Computed properties of SbAt3 (R-3)

The starting structure is a guess, made by putting other elements into another crystal's structure, with its cell estimated from like compounds, by learned potentials and a fit to DFT's volumes.

We optimised the atoms and lattice with plane-wave rVV10 in our DFT code, keeping the symmetry. We then ran the hybrid HSE06+D3(BJ) (VASP) on the result.

Computing times, on virtual CPUs of a shared AMD EPYC server
Method | k-points | One run
rVV10 (our DFT code) | 4×4×4 | 32 s on 2 CPUs
r2SCAN+D3(BJ) (VASP) | 4×4×4 | not given
v2-sregTM (VASP) | 4×4×4 | not given
HSE03 (our DFT code) | 2×2×2 | 54 s on 2 CPUs
HSE06+D3(BJ) (VASP) | 2×2×2 | not given
One run is the wall time to compute the 8-atom cell from scratch, at fixed geometry with those k-points, plus any analysis of its bands, orbitals and charges, which differs between methods. Semilocal runs correct the energies, forces and stresses of HSE03 (our DFT code) and HSE06+D3(BJ) (VASP) for a coarse k-mesh, and a single run's time leaves them out.

Spin-orbit coupling is left out of the properties listed below, though the crystal holds Sb. Spin-orbit coupling splits the 6p bands of At by 2 eV or more, so the gaps, masses and densities of states of a method without it are rough. The HSE06+D3(BJ) k-mesh is coarse, which can put its gap about 0.05 eV off. The geometry comes from the rVV10 functional, which tends to make lattice constants too large, by up to about 3%.

Method | Band gap (eV) | Formation energy (eV/atom) | Volume per atom (Å³) | Bulk modulus (GPa)
rVV10 | 1.33 | −0.423 | 44.20 | 17
HSE06+D3(BJ) | 1.93 | n/a | n/a | n/a

In rVV10 the gap is nearly direct; the valence edge is mainly At p; the conduction edge is mainly Sb p and At p. LDA in the program VASP disagrees on the volume per atom, giving 40.55 Å³.

At 0 K, rVV10 finds no imaginary vibration at the zone centre.

The crystal is trigonal (R-3). Its primitive cell in JSON:
{"lattice_angstrom": [[3.8354, 2.2143, 6.9386], [-3.8354, 2.2143, 6.9386], [0.0, -4.4287, 6.9386]], "species": ["Sb", "Sb", "At", "At", "At", "At", "At", "At"], "fractional": [[0.8318, 0.8318, 0.8318], [0.1682, 0.1682, 0.1682], [0.0807, 0.4126, 0.7378], [0.9193, 0.5874, 0.2622], [0.4126, 0.7378, 0.0807], [0.5874, 0.2622, 0.9193], [0.7378, 0.0807, 0.4126], [0.2622, 0.9193, 0.5874]]}